Relaxed point defects in AlNi2Ga2 (P-3m1)

Each is one defect in a periodic cell, named by the atoms that it adds and removes. Nearby atoms may have rearranged, and its site needn't be the most stable one. Unless it was free, the lattice is the bulk crystal's, which may come from another functional.

One interstitial H atom (Al3Ga6HNi6), relaxed in r2SCAN with the lattice free:
16
Lattice="0.0367 -0.0212 4.8546 6.0517 3.5348 0.0307 -6.0163 3.4736 -0.0615" pbc="T T T"
Al -2.055 3.487 0.027
Ni -0.033 2.319 0.632
Ni 3.961 2.363 0.711
Ni 1.961 5.847 0.681
Ga 1.915 1.195 1.665
Ga -0.056 4.65 1.688
Ga 3.989 4.708 1.719
Ga -0.047 2.327 3.086
Ga 4.071 2.432 3.132
Ga 1.957 5.717 3.101
H -2.94 3.998 3.188
Ni -4.002 4.611 4.046
Ni -0.02 4.642 4.137
Ni 4.013 4.682 4.167
Al 2.004 3.496 4.851
Al 6.018 3.501 4.882
